Relaxed structures from a DFT study of Cl substituting for Ni at the coincidence interface of NiAl(110) with Ta-terminated WC-type TaN(0001)

They can include metastable forms and reference structures, such as a clean host or a free molecule. Learned potentials proposed many of the starting structures, and made any amorphous part.

A slab (Al78ClN60Ni77Ta80), relaxed in r2SCAN with the first 66 atoms held:
296
Lattice="-8.5906 8.0993 0 -5.7271 -12.149 0 0 0 34.22" pbc="T T F"
N -5.776 -12.077 13.678
N -7.926 -10.06 13.691
N -5.057 -9.253 13.666
N -7.192 -7.238 13.715
N -4.347 -6.405 13.658
N -9.377 -5.212 13.719
N -6.496 -4.389 13.7
N -3.619 -3.574 13.664
N -11.529 -3.186 13.681
N -8.662 -2.391 13.712
N -5.774 -1.571 13.706
N -2.891 -0.736 13.701
N -10.801 -0.348 13.687
N -7.946 0.446 13.712
N -5.075 1.257 13.721
N -10.095 2.502 13.665
N -7.24 3.281 13.685
N -4.354 4.089 13.689
N -9.35 5.323 13.689
N -6.504 6.116 13.692
Ta -6.258 -10.439 15.127
Ta -10.57 -6.49 15.116
Ta -4.807 -4.744 15.087
Ta -12.706 -4.4 15.136
Ta -1.972 -3.976 15.134
Ta -4.045 -1.955 15.143
Ta -12.017 -1.556 15.139
Ta -1.183 -1.141 15.142
Ta -11.3 1.288 15.13
Ta -8.502 2.066 15.136
Ta -8.389 -8.433 15.154
Ta -5.473 -7.631 15.151
Ta -7.681 -5.612 15.211
Ta -9.924 -3.611 15.167
Ta -6.971 -2.798 15.161
Ta -9.159 -0.771 15.153
Ta -6.274 0.002 15.209
Ta -3.388 0.92 15.209
Ta -5.632 2.887 15.154
Ta -7.689 4.861 15.161
Ni -6.776 -7.657 17.292
Ni -6.16 -3.87 17.343
Ni -3.618 -3.742 17.341
Ni -8.66 -3.427 17.311
Ni -9.226 4.608 17.335
Al -5 -9.488 17.447
Ni -9.249 -7.402 17.401
Al -4.876 -5.99 17.439
Ni -12.14 -3.371 17.392
Ni -11.786 0.283 17.415
Ni -0.622 0.339 17.368
Ni -8.971 0.642 17.386
Ni -6.026 4.74 17.429
Al -7.783 -9.829 17.483
Al -10.506 -5.218 17.467
Al -10.401 -1.681 17.462
Al -2.237 -1.731 17.526
Al -7.613 -1.33 17.498
Al -10.517 2.52 17.458
Al -7.501 2.811 17.491
Al -7.726 6.531 17.461
Al -5.051 -1.598 17.575
Ni -3.52 0.257 17.595
Ni -6.215 0.777 17.558
Al -4.656 2.576 17.6
Al -7.745 -5.571 17.841
Ta -6.258 -10.475 6.503
Ta -8.406 -8.45 6.508
Ta -5.543 -7.64 6.502
Ta -10.552 -6.427 6.508
Ta -7.691 -5.615 6.509
Ta -4.827 -4.804 6.502
Ta -12.7 -4.401 6.503
Ta -1.962 -3.995 6.5
Ta -9.836 -3.592 6.508
Ta -6.974 -2.78 6.509
Ta -4.111 -1.969 6.506
Ta -11.984 -1.567 6.502
Ta -1.247 -1.16 6.503
Ta -9.12 -0.757 6.507
Ta -6.257 0.054 6.511
Ta -3.395 0.864 6.509
Ta -11.268 1.269 6.5
Ta -8.403 2.077 6.505
Ta -5.541 2.887 6.509
Ta -7.688 4.913 6.504
N -5.781 -12.094 7.971
N -7.931 -10.069 7.976
N -5.066 -9.259 7.97
N -7.215 -7.234 7.976
N -4.35 -6.424 7.968
N -12.223 -6.021 7.973
N -9.361 -5.211 7.978
N -6.5 -4.399 7.976
N -3.634 -3.587 7.97
N -11.507 -3.186 7.973
N -8.645 -2.376 7.978
N -5.783 -1.565 7.979
N -2.918 -0.753 7.975
N -10.791 -0.351 7.971
N -7.928 0.458 7.977
N -5.066 1.268 7.98
N -10.076 2.485 7.969
N -7.212 3.293 7.975
N -4.35 4.103 7.978
N -9.36 5.32 7.97
Ta -6.262 -10.47 9.376
Ta -8.41 -8.447 9.384
Ta -5.546 -7.635 9.376
Ta -10.557 -6.424 9.383
Ta -7.695 -5.612 9.387
Ta -4.831 -4.8 9.374
Ta -12.704 -4.398 9.377
Ta -1.965 -3.99 9.373
Ta -9.841 -3.589 9.384
Ta -6.978 -2.778 9.386
Ta -4.114 -1.965 9.381
Ta -11.988 -1.563 9.375
Ta -1.25 -1.155 9.378
Ta -9.125 -0.754 9.383
Ta -6.262 0.056 9.389
Ta -3.398 0.868 9.387
Ta -11.272 1.273 9.372
Ta -8.409 2.08 9.379
Ta -5.546 2.889 9.386
Ta -7.693 4.916 9.378
N -5.781 -12.09 10.821
N -7.933 -10.067 10.83
N -5.067 -9.255 10.82
N -7.217 -7.228 10.834
N -4.351 -6.42 10.815
N -9.36 -5.211 10.836
N -6.505 -4.399 10.831
N -3.634 -3.581 10.818
N -11.509 -3.185 10.825
N -8.648 -2.376 10.834
N -5.784 -1.563 10.836
N -2.918 -0.748 10.831
N -10.793 -0.349 10.823
N -7.93 0.457 10.834
N -5.067 1.267 10.839
N -10.078 2.487 10.818
N -7.216 3.291 10.829
N -4.353 4.099 10.832
N -9.36 5.325 10.822
N -6.499 6.127 10.825
Ta -4.83 -4.795 12.249
Ta -6.259 -10.466 12.259
Ta -8.408 -8.447 12.274
Ta -5.544 -7.629 12.261
Ta -10.557 -6.43 12.267
Ta -7.694 -5.613 12.292
Ta -12.704 -4.401 12.261
Ta -1.963 -3.984 12.253
Ta -9.843 -3.593 12.277
Ta -6.981 -2.778 12.279
Ta -4.11 -1.957 12.27
Ta -11.988 -1.561 12.26
Ta -1.245 -1.15 12.267
Ta -9.127 -0.759 12.274
Ta -6.261 0.051 12.289
Ta -3.397 0.869 12.286
Ta -11.273 1.277 12.254
Ta -8.413 2.075 12.266
Ta -5.548 2.88 12.277
Ta -7.694 4.914 12.266
Ni -3.426 -5.669 19.433
Al -13.469 -3.556 19.445
Ni -11.992 -1.538 19.419
Ni -6.353 -9.672 19.489
Al -4.864 -7.682 19.479
Al -10.552 -7.57 19.54
Ni -11.959 -5.514 19.453
Al -4.851 -3.614 19.498
Al -2.02 -3.606 19.464
Al -10.521 -3.492 19.484
Ni -9.03 -1.505 19.507
Al -2.008 0.429 19.515
Al -10.497 0.481 19.46
Al -7.672 0.56 19.534
Ni -9.088 2.55 19.465
Al -7.68 4.609 19.467
Ni -9.183 6.553 19.459
Al -7.751 -7.634 19.554
Ni -9.208 -5.557 19.648
Ni -6.199 -5.631 19.61
Al -7.643 -3.538 19.552
Ni -3.506 -1.57 19.586
Ni -6.284 -1.502 19.617
Al -4.862 0.506 19.599
Ni -3.39 2.487 19.609
Ni -6.224 2.576 19.579
Al -4.838 -9.63 21.492
Ni -6.254 -7.591 21.53
Ni -9.14 -3.578 21.544
Ni -12.02 -3.533 21.468
Ni -3.4 -3.529 21.52
Al -10.561 -1.539 21.5
Al -1.968 -1.537 21.537
Ni -11.965 0.472 21.475
Ni -9.134 0.488 21.541
Ni -0.542 0.486 21.513
Al -10.556 2.518 21.512
Ni -9.139 4.549 21.478
Ni -6.291 4.524 21.539
Al -7.708 6.571 21.5
Al -7.69 -9.63 21.572
Ni -9.155 -7.591 21.585
Al -10.622 -5.572 21.58
Al -7.695 -5.585 21.568
Al -4.778 -5.594 21.561
Ni -6.245 -3.586 21.563
Al -7.71 -1.539 21.586
Al -4.858 -1.529 21.601
Ni -6.293 0.51 21.603
Ni -3.406 0.486 21.589
Al -7.728 2.529 21.568
Al -4.841 2.521 21.602
Al -4.812 -7.596 23.531
Al -13.423 -3.555 23.534
Al -10.588 -3.565 23.544
Ni -11.998 -1.535 23.549
Ni -6.238 -9.618 23.557
Al -7.681 -7.6 23.557
Ni -12.031 -5.602 23.584
Ni -9.149 -5.594 23.572
Ni -6.254 -5.569 23.57
Ni -3.365 -5.564 23.593
Al -7.71 -3.559 23.567
Al -1.956 -3.552 23.554
Al -4.82 -3.548 23.563
Ni -9.162 -1.546 23.573
Ni -6.281 -1.535 23.602
Ni -3.386 -1.513 23.575
Al -10.575 0.492 23.55
Al -7.725 0.489 23.594
Al -4.841 0.503 23.597
Al -1.952 0.506 23.561
Ni -9.158 2.507 23.641
Ni -6.304 2.508 23.615
Ni -3.397 2.536 23.595
Al -7.724 4.533 23.567
Al -4.871 4.535 23.594
Ni -9.118 6.575 23.57
Al -7.674 -9.622 25.581
Al -4.834 -9.628 25.578
Ni -9.104 -7.598 25.55
Ni -6.248 -7.59 25.553
Al -10.565 -5.586 25.578
Al -7.701 -5.564 25.576
Al -4.844 -5.568 25.566
Ni -12.005 -3.563 25.564
Ni -3.404 -3.553 25.554
Ni -9.154 -3.542 25.565
Ni -6.262 -3.544 25.568
Al -10.592 -1.532 25.587
Al -7.716 -1.541 25.592
Al -4.828 -1.516 25.588
Al -1.976 -1.524 25.579
Ni -12.009 0.509 25.558
Ni -9.161 0.491 25.592
Ni -6.276 0.526 25.605
Ni -3.379 0.506 25.567
Ni -0.534 0.489 25.573
Al -4.822 2.527 25.618
Ni -6.314 4.518 25.638
Ni -9.13 4.552 25.614
Al -7.704 6.582 25.598
Al -10.54 2.526 25.708
Al -7.738 2.518 25.675
Ni -6.261 -9.633 27.502
Ni -11.953 -5.564 27.495
Ni -9.11 -5.555 27.49
Ni -6.284 -5.561 27.491
Ni -3.522 -5.577 27.501
Ni -12.04 -1.545 27.506
Ni -9.172 -1.478 27.516
Ni -6.24 -1.547 27.498
Ni -3.412 -1.513 27.501
Ni -3.341 2.531 27.509
Ni -9.171 6.545 27.509
Al -10.5 -7.583 27.644
Al -2.052 -3.541 27.635
Al -7.673 0.403 27.608
Ni -6.193 2.455 27.552
Al -7.682 -7.591 27.686
Al -4.861 -7.606 27.705
Al -13.435 -3.58 27.691
Al -10.563 -3.535 27.688
Al -7.718 -3.524 27.68
Al -4.848 -3.545 27.705
Al -10.641 0.493 27.65
Al -4.792 0.487 27.69
Al -1.959 0.494 27.699
Al -7.693 4.655 27.698
Cl -7.553 3.11 29.347

A slab (Al78ClN60Ni77Ta80), relaxed in r2SCAN with the first 66 atoms held:
296
Lattice="-8.5906 8.0993 0 -5.7271 -12.149 0 0 0 34.22" pbc="T T F"
N -5.776 -12.077 13.678
N -7.926 -10.06 13.691
N -5.057 -9.253 13.666
N -7.192 -7.238 13.715
N -4.347 -6.405 13.658
N -9.377 -5.212 13.719
N -6.496 -4.389 13.7
N -3.619 -3.574 13.664
N -11.529 -3.186 13.681
N -8.662 -2.391 13.712
N -5.774 -1.571 13.706
N -2.891 -0.736 13.701
N -10.801 -0.348 13.687
N -7.946 0.446 13.712
N -5.075 1.257 13.721
N -10.095 2.502 13.665
N -7.24 3.281 13.685
N -4.354 4.089 13.689
N -9.35 5.323 13.689
N -6.504 6.116 13.692
Ta -6.258 -10.439 15.127
Ta -10.57 -6.49 15.116
Ta -4.807 -4.744 15.087
Ta -12.706 -4.4 15.136
Ta -1.972 -3.976 15.134
Ta -4.045 -1.955 15.143
Ta -12.017 -1.556 15.139
Ta -1.183 -1.141 15.142
Ta -11.3 1.288 15.13
Ta -8.502 2.066 15.136
Ta -8.389 -8.433 15.154
Ta -5.473 -7.631 15.151
Ta -7.681 -5.612 15.211
Ta -9.924 -3.611 15.167
Ta -6.971 -2.798 15.161
Ta -9.159 -0.771 15.153
Ta -6.274 0.002 15.209
Ta -3.388 0.92 15.209
Ta -5.632 2.887 15.154
Ta -7.689 4.861 15.161
Ni -6.776 -7.657 17.292
Ni -6.16 -3.87 17.343
Ni -3.618 -3.742 17.341
Ni -8.66 -3.427 17.311
Ni -9.226 4.608 17.335
Al -5 -9.488 17.447
Ni -9.249 -7.402 17.401
Al -4.876 -5.99 17.439
Ni -12.14 -3.371 17.392
Ni -11.786 0.283 17.415
Ni -0.622 0.339 17.368
Ni -8.971 0.642 17.386
Ni -6.026 4.74 17.429
Al -7.783 -9.829 17.483
Al -10.506 -5.218 17.467
Al -10.401 -1.681 17.462
Al -2.237 -1.731 17.526
Al -7.613 -1.33 17.498
Al -10.517 2.52 17.458
Al -7.501 2.811 17.491
Al -7.726 6.531 17.461
Al -5.051 -1.598 17.575
Ni -3.52 0.257 17.595
Ni -6.215 0.777 17.558
Al -4.656 2.576 17.6
Al -7.745 -5.571 17.841
Ta -6.258 -10.475 6.503
Ta -8.406 -8.45 6.508
Ta -5.543 -7.64 6.502
Ta -10.552 -6.427 6.508
Ta -7.69 -5.615 6.509
Ta -4.827 -4.804 6.502
Ta -12.7 -4.401 6.503
Ta -1.962 -3.995 6.5
Ta -9.836 -3.592 6.508
Ta -6.974 -2.78 6.509
Ta -4.111 -1.969 6.506
Ta -11.984 -1.567 6.502
Ta -1.247 -1.16 6.503
Ta -9.12 -0.757 6.507
Ta -6.257 0.054 6.511
Ta -3.395 0.864 6.509
Ta -11.268 1.269 6.5
Ta -8.404 2.077 6.505
Ta -5.541 2.887 6.509
Ta -7.688 4.913 6.504
N -5.781 -12.094 7.971
N -7.931 -10.069 7.976
N -5.066 -9.259 7.97
N -7.215 -7.234 7.976
N -4.35 -6.424 7.968
N -12.223 -6.021 7.973
N -9.361 -5.211 7.978
N -6.5 -4.399 7.976
N -3.634 -3.587 7.97
N -11.507 -3.186 7.973
N -8.645 -2.376 7.978
N -5.783 -1.565 7.979
N -2.918 -0.753 7.975
N -10.791 -0.351 7.971
N -7.928 0.458 7.977
N -5.066 1.268 7.98
N -10.076 2.485 7.969
N -7.212 3.293 7.975
N -4.35 4.103 7.978
N -9.36 5.32 7.97
Ta -6.262 -10.47 9.376
Ta -8.41 -8.447 9.384
Ta -5.546 -7.635 9.376
Ta -10.557 -6.424 9.383
Ta -7.695 -5.612 9.387
Ta -4.831 -4.8 9.374
Ta -12.704 -4.398 9.377
Ta -1.965 -3.99 9.372
Ta -9.841 -3.589 9.384
Ta -6.978 -2.778 9.386
Ta -4.114 -1.965 9.381
Ta -11.988 -1.563 9.375
Ta -1.249 -1.156 9.378
Ta -9.125 -0.754 9.383
Ta -6.262 0.056 9.389
Ta -3.398 0.868 9.387
Ta -11.272 1.273 9.372
Ta -8.409 2.08 9.379
Ta -5.546 2.889 9.386
Ta -7.693 4.916 9.378
N -5.781 -12.09 10.821
N -7.933 -10.067 10.83
N -5.067 -9.255 10.82
N -7.216 -7.228 10.833
N -4.351 -6.42 10.815
N -9.36 -5.211 10.836
N -6.505 -4.399 10.831
N -3.634 -3.581 10.818
N -11.509 -3.185 10.825
N -8.648 -2.376 10.834
N -5.784 -1.563 10.836
N -2.918 -0.748 10.831
N -10.793 -0.349 10.823
N -7.93 0.457 10.834
N -5.067 1.267 10.839
N -10.078 2.487 10.818
N -7.216 3.291 10.829
N -4.353 4.099 10.832
N -9.36 5.325 10.822
N -6.499 6.127 10.825
Ta -4.83 -4.795 12.249
Ta -6.259 -10.466 12.259
Ta -8.408 -8.447 12.274
Ta -5.544 -7.629 12.261
Ta -10.557 -6.43 12.267
Ta -7.694 -5.613 12.292
Ta -12.704 -4.401 12.261
Ta -1.963 -3.984 12.253
Ta -9.842 -3.593 12.277
Ta -6.981 -2.778 12.279
Ta -4.109 -1.957 12.27
Ta -11.988 -1.561 12.26
Ta -1.246 -1.15 12.267
Ta -9.127 -0.759 12.274
Ta -6.261 0.051 12.289
Ta -3.397 0.869 12.286
Ta -11.273 1.277 12.254
Ta -8.413 2.075 12.266
Ta -5.548 2.88 12.277
Ta -7.694 4.914 12.266
Ni -3.434 -5.672 19.428
Al -13.471 -3.558 19.445
Ni -11.992 -1.538 19.424
Ni -6.357 -9.675 19.489
Al -4.871 -7.684 19.477
Al -10.544 -7.563 19.536
Ni -11.953 -5.509 19.452
Al -4.856 -3.613 19.5
Al -2.028 -3.606 19.461
Al -10.513 -3.489 19.485
Ni -9.02 -1.499 19.516
Al -2.012 0.426 19.518
Al -10.494 0.479 19.456
Al -7.663 0.562 19.533
Ni -9.086 2.553 19.451
Al -7.677 4.613 19.461
Ni -9.19 6.551 19.464
Al -7.749 -7.634 19.553
Ni -9.196 -5.552 19.648
Ni -6.205 -5.632 19.611
Al -7.636 -3.533 19.555
Ni -3.513 -1.57 19.596
Ni -6.277 -1.5 19.629
Al -4.86 0.506 19.603
Ni -3.385 2.487 19.602
Ni -6.212 2.582 19.569
Al -4.843 -9.636 21.486
Ni -6.263 -7.599 21.534
Ni -9.123 -3.57 21.547
Ni -12.015 -3.534 21.467
Ni -3.417 -3.536 21.522
Al -10.547 -1.538 21.503
Al -1.981 -1.54 21.547
Ni -11.97 0.46 21.466
Ni -9.122 0.494 21.534
Ni -0.553 0.481 21.517
Al -10.566 2.515 21.483
Al -7.712 2.534 21.536
Ni -9.146 4.546 21.467
Ni -6.277 4.528 21.525
Al -7.709 6.571 21.493
Al -7.697 -9.632 21.575
Ni -9.144 -7.579 21.582
Al -10.61 -5.565 21.575
Al -7.69 -5.581 21.579
Al -4.792 -5.6 21.556
Ni -6.243 -3.58 21.582
Al -7.695 -1.534 21.606
Al -4.86 -1.526 21.634
Ni -6.28 0.517 21.613
Ni -3.409 0.484 21.601
Al -4.828 2.524 21.596
Ni -6.244 -9.626 23.546
Al -4.815 -7.599 23.535
Al -13.419 -3.556 23.521
Al -10.585 -3.562 23.535
Al -1.964 -3.546 23.539
Ni -12.002 -1.533 23.529
Al -10.576 0.49 23.526
Ni -9.155 2.507 23.54
Al -7.723 4.539 23.531
Al -7.683 -7.602 23.572
Ni -12.026 -5.594 23.566
Ni -9.145 -5.589 23.591
Ni -6.245 -5.572 23.589
Ni -3.382 -5.566 23.555
Al -7.705 -3.558 23.586
Al -4.816 -3.545 23.593
Ni -9.141 -1.542 23.597
Ni -3.389 -1.512 23.622
Al -7.715 0.482 23.597
Al -4.837 0.493 23.621
Al -1.966 0.503 23.587
Ni -6.289 2.505 23.593
Ni -3.399 2.527 23.603
Al -4.859 4.541 23.575
Ni -9.124 6.583 23.565
Ni -6.28 -1.538 23.679
Ni -6.222 -11.644 25.552
Al -7.664 -9.618 25.578
Al -4.829 -9.612 25.563
Ni -9.129 -7.609 25.57
Ni -6.24 -7.571 25.565
Al -10.588 -5.594 25.585
Al -7.711 -5.576 25.597
Al -4.811 -5.576 25.584
Ni -12.009 -3.556 25.553
Ni -9.172 -3.554 25.554
Ni -6.266 -3.557 25.596
Ni -3.372 -3.508 25.596
Al -10.601 -1.538 25.559
Al -1.937 -1.512 25.617
Ni -11.985 0.501 25.56
Ni -9.174 0.474 25.557
Ni -6.274 0.5 25.633
Ni -3.412 0.486 25.648
Al -10.56 2.53 25.57
Al -7.74 2.512 25.574
Al -4.84 2.536 25.605
Ni -9.129 4.549 25.552
Ni -6.305 4.517 25.568
Al -7.696 6.562 25.583
Al -7.684 -1.537 25.713
Al -4.851 -1.52 25.686
Ni -6.221 -9.598 27.494
Ni -12.008 -5.595 27.508
Ni -9.184 -5.605 27.499
Ni -3.357 -5.595 27.502
Ni -6.277 -5.52 27.508
Ni -12.02 -1.522 27.495
Ni -9.263 -1.542 27.489
Ni -9.16 2.523 27.502
Ni -6.331 2.486 27.497
Ni -3.341 2.543 27.485
Ni -9.069 6.58 27.523
Al -7.779 -3.567 27.638
Al -4.783 -3.638 27.601
Ni -3.308 -1.585 27.557
Al -7.794 0.496 27.632
Al -7.68 -7.577 27.679
Al -4.837 -7.568 27.689
Al -10.598 -3.571 27.702
Al -1.922 -3.562 27.699
Al -13.41 -3.546 27.701
Al -10.585 0.49 27.715
Al -1.892 0.529 27.652
Al -4.821 0.617 27.696
Al -7.703 4.53 27.7
Al -4.856 4.51 27.677
Cl -4.664 -0.91 29.355

A slab (Al78ClN60Ni77Ta80), relaxed in r2SCAN with the first 66 atoms held:
296
Lattice="-8.5906 8.0993 0 -5.7271 -12.149 0 0 0 34.22" pbc="T T F"
N -5.776 -12.077 13.678
N -7.926 -10.06 13.691
N -5.057 -9.253 13.666
N -7.192 -7.238 13.715
N -4.347 -6.405 13.658
N -9.377 -5.212 13.719
N -6.496 -4.389 13.7
N -3.619 -3.574 13.664
N -11.529 -3.186 13.681
N -8.662 -2.391 13.712
N -5.774 -1.571 13.706
N -2.891 -0.736 13.701
N -10.801 -0.348 13.687
N -7.946 0.446 13.712
N -5.075 1.257 13.721
N -10.095 2.502 13.665
N -7.24 3.281 13.685
N -4.354 4.089 13.689
N -9.35 5.323 13.689
N -6.504 6.116 13.692
Ta -6.258 -10.439 15.127
Ta -10.57 -6.49 15.116
Ta -4.807 -4.744 15.087
Ta -12.706 -4.4 15.136
Ta -1.972 -3.976 15.134
Ta -4.045 -1.955 15.143
Ta -12.017 -1.556 15.139
Ta -1.183 -1.141 15.142
Ta -11.3 1.288 15.13
Ta -8.502 2.066 15.136
Ta -8.389 -8.433 15.154
Ta -5.473 -7.631 15.151
Ta -7.681 -5.612 15.211
Ta -9.924 -3.611 15.167
Ta -6.971 -2.798 15.161
Ta -9.159 -0.771 15.153
Ta -6.274 0.002 15.209
Ta -3.388 0.92 15.209
Ta -5.632 2.887 15.154
Ta -7.689 4.861 15.161
Ni -6.776 -7.657 17.292
Ni -6.16 -3.87 17.343
Ni -3.618 -3.742 17.341
Ni -8.66 -3.427 17.311
Ni -9.226 4.608 17.335
Al -5 -9.488 17.447
Ni -9.249 -7.402 17.401
Al -4.876 -5.99 17.439
Ni -12.14 -3.371 17.392
Ni -11.786 0.283 17.415
Ni -0.622 0.339 17.368
Ni -8.971 0.642 17.386
Ni -6.026 4.74 17.429
Al -7.783 -9.829 17.483
Al -10.506 -5.218 17.467
Al -10.401 -1.681 17.462
Al -2.237 -1.731 17.526
Al -7.613 -1.33 17.498
Al -10.517 2.52 17.458
Al -7.501 2.811 17.491
Al -7.726 6.531 17.461
Al -5.051 -1.598 17.575
Ni -3.52 0.257 17.595
Ni -6.215 0.777 17.558
Al -4.656 2.576 17.6
Al -7.745 -5.571 17.841
Ta -6.259 -10.475 6.503
Ta -8.406 -8.45 6.508
Ta -5.543 -7.64 6.502
Ta -10.552 -6.427 6.508
Ta -7.691 -5.615 6.509
Ta -4.827 -4.804 6.502
Ta -12.7 -4.401 6.503
Ta -1.962 -3.995 6.5
Ta -9.836 -3.592 6.508
Ta -6.974 -2.78 6.509
Ta -4.111 -1.969 6.506
Ta -11.984 -1.566 6.502
Ta -1.247 -1.16 6.503
Ta -9.12 -0.757 6.507
Ta -6.257 0.054 6.511
Ta -3.395 0.864 6.509
Ta -11.268 1.269 6.5
Ta -8.404 2.077 6.505
Ta -5.541 2.887 6.509
Ta -7.688 4.913 6.504
N -5.781 -12.094 7.971
N -7.931 -10.069 7.976
N -5.066 -9.259 7.97
N -7.215 -7.234 7.976
N -4.35 -6.424 7.968
N -12.224 -6.021 7.973
N -9.361 -5.211 7.978
N -6.5 -4.399 7.976
N -3.634 -3.587 7.97
N -11.507 -3.186 7.973
N -8.645 -2.376 7.978
N -5.783 -1.565 7.979
N -2.918 -0.753 7.975
N -10.791 -0.351 7.971
N -7.928 0.458 7.977
N -5.066 1.268 7.98
N -10.076 2.485 7.969
N -7.212 3.293 7.975
N -4.35 4.103 7.978
N -9.36 5.32 7.97
Ta -6.262 -10.47 9.376
Ta -8.41 -8.447 9.384
Ta -5.546 -7.635 9.376
Ta -10.557 -6.424 9.383
Ta -7.695 -5.612 9.387
Ta -4.831 -4.8 9.374
Ta -12.704 -4.398 9.377
Ta -1.966 -3.99 9.372
Ta -9.841 -3.589 9.384
Ta -6.978 -2.778 9.386
Ta -4.114 -1.965 9.381
Ta -11.988 -1.563 9.375
Ta -1.25 -1.156 9.378
Ta -9.125 -0.754 9.383
Ta -6.262 0.056 9.389
Ta -3.398 0.868 9.387
Ta -11.272 1.273 9.372
Ta -8.409 2.08 9.379
Ta -5.546 2.889 9.386
Ta -7.693 4.916 9.378
N -5.781 -12.09 10.821
N -7.933 -10.067 10.83
N -5.067 -9.255 10.82
N -7.217 -7.228 10.834
N -4.351 -6.42 10.815
N -9.36 -5.211 10.836
N -6.505 -4.399 10.831
N -3.634 -3.581 10.818
N -11.509 -3.185 10.825
N -8.648 -2.376 10.834
N -5.784 -1.563 10.836
N -2.918 -0.748 10.831
N -10.793 -0.349 10.823
N -7.93 0.457 10.834
N -5.067 1.267 10.839
N -10.078 2.487 10.818
N -7.216 3.291 10.829
N -4.353 4.099 10.832
N -9.36 5.325 10.822
N -6.499 6.127 10.825
Ta -4.83 -4.795 12.249
Ta -6.259 -10.466 12.259
Ta -8.408 -8.447 12.274
Ta -5.544 -7.629 12.261
Ta -10.557 -6.429 12.267
Ta -7.694 -5.613 12.292
Ta -12.704 -4.401 12.261
Ta -1.963 -3.984 12.253
Ta -9.843 -3.593 12.277
Ta -6.981 -2.778 12.279
Ta -4.11 -1.957 12.27
Ta -11.988 -1.561 12.26
Ta -1.246 -1.15 12.267
Ta -9.127 -0.759 12.274
Ta -6.261 0.051 12.289
Ta -3.397 0.869 12.286
Ta -11.273 1.277 12.254
Ta -8.413 2.075 12.266
Ta -5.548 2.88 12.277
Ta -7.694 4.914 12.266
Ni -3.432 -5.67 19.422
Ni -11.997 -1.535 19.422
Ni -6.351 -9.674 19.492
Al -4.871 -7.68 19.482
Al -10.547 -7.567 19.541
Ni -11.958 -5.515 19.463
Al -13.466 -3.558 19.453
Al -4.853 -3.61 19.496
Al -2.021 -3.604 19.46
Al -10.526 -3.493 19.491
Ni -9.034 -1.501 19.504
Al -2.001 0.426 19.518
Al -10.502 0.481 19.455
Al -7.67 0.561 19.526
Ni -9.088 2.551 19.454
Al -7.675 4.611 19.466
Ni -9.177 6.55 19.467
Al -7.75 -7.632 19.557
Ni -6.207 -5.625 19.611
Al -7.646 -3.535 19.554
Ni -3.5 -1.569 19.59
Ni -6.283 -1.498 19.617
Al -4.855 0.505 19.598
Ni -3.381 2.485 19.601
Ni -6.215 2.576 19.57
Ni -9.206 -5.555 19.659
Al -4.839 -9.63 21.502
Ni -6.26 -7.587 21.535
Al -4.786 -5.593 21.548
Ni -9.147 -3.576 21.549
Ni -12.022 -3.535 21.488
Ni -3.401 -3.524 21.517
Al -10.564 -1.54 21.502
Al -1.96 -1.536 21.547
Ni -11.97 0.471 21.477
Ni -9.136 0.485 21.522
Ni -0.535 0.488 21.528
Al -10.563 2.518 21.486
Al -7.72 2.53 21.539
Ni -9.138 4.543 21.47
Ni -6.284 4.522 21.536
Al -7.702 6.57 21.526
Al -7.685 -9.629 21.576
Ni -9.15 -7.585 21.588
Al -10.625 -5.57 21.602
Al -7.701 -5.581 21.584
Ni -6.246 -3.577 21.565
Al -7.71 -1.538 21.577
Al -4.851 -1.525 21.6
Ni -6.288 0.513 21.592
Ni -3.392 0.485 21.594
Al -4.831 2.522 21.589
Al -4.811 -7.6 23.538
Al -1.96 -3.544 23.543
Al -10.569 0.49 23.537
Ni -6.237 -9.622 23.574
Al -7.685 -7.599 23.566
Ni -9.165 -5.587 23.619
Ni -6.236 -5.575 23.576
Ni -3.375 -5.567 23.551
Al -13.422 -3.559 23.564
Al -10.592 -3.565 23.567
Al -7.704 -3.565 23.559
Al -4.816 -3.55 23.562
Ni -11.997 -1.535 23.562
Ni -9.154 -1.548 23.561
Ni -6.278 -1.543 23.589
Ni -3.385 -1.509 23.593
Al -7.725 0.486 23.572
Al -4.845 0.502 23.583
Al -1.944 0.506 23.587
Ni -9.155 2.512 23.558
Ni -6.304 2.508 23.581
Ni -3.399 2.533 23.581
Al -7.726 4.547 23.557
Al -4.864 4.542 23.588
Ni -9.119 6.583 23.595
Ni -12.02 -5.593 23.656
Ni -9.121 -3.574 25.549
Ni -6.236 -11.664 25.641
Al -7.699 -9.621 25.578
Al -4.827 -9.61 25.587
Ni -9.127 -7.581 25.563
Ni -6.25 -7.602 25.564
Al -7.669 -5.579 25.571
Al -4.812 -5.582 25.576
Ni -6.256 -3.554 25.561
Ni -12.012 -3.545 25.616
Ni -3.408 -3.539 25.559
Al -10.548 -1.536 25.578
Al -7.705 -1.529 25.585
Al -4.846 -1.516 25.592
Al -1.984 -1.518 25.618
Ni -11.98 0.48 25.565
Ni -9.149 0.499 25.574
Ni -6.284 0.517 25.579
Ni -3.413 0.502 25.56
Al -10.576 2.529 25.58
Al -7.729 2.514 25.589
Al -4.84 2.528 25.588
Ni -6.291 4.54 25.593
Ni -9.151 4.577 25.59
Al -10.61 -5.574 25.712
Al -7.694 6.57 25.672
Ni -6.294 -9.618 27.489
Ni -9.017 -5.571 27.487
Ni -6.233 -5.581 27.493
Ni -3.424 -5.594 27.505
Ni -11.956 -1.562 27.499
Ni -9.091 -1.501 27.503
Ni -6.272 -1.512 27.504
Ni -3.461 -1.514 27.519
Ni -9.195 2.489 27.509
Ni -3.397 2.534 27.494
Ni -6.26 2.578 27.514
Al -10.515 -7.592 27.642
Al -10.47 -3.529 27.63
Al -7.766 4.449 27.609
Ni -9.221 6.504 27.561
Al -7.679 -7.601 27.7
Al -4.823 -7.629 27.69
Al -4.841 -3.551 27.691
Al -2.03 -3.574 27.695
Al -13.429 -3.452 27.698
Al -7.671 -3.542 27.698
Al -10.579 0.476 27.697
Al -7.693 0.527 27.689
Al -4.854 0.526 27.692
Al -2.029 0.517 27.657
Cl -7.833 7.15 29.343
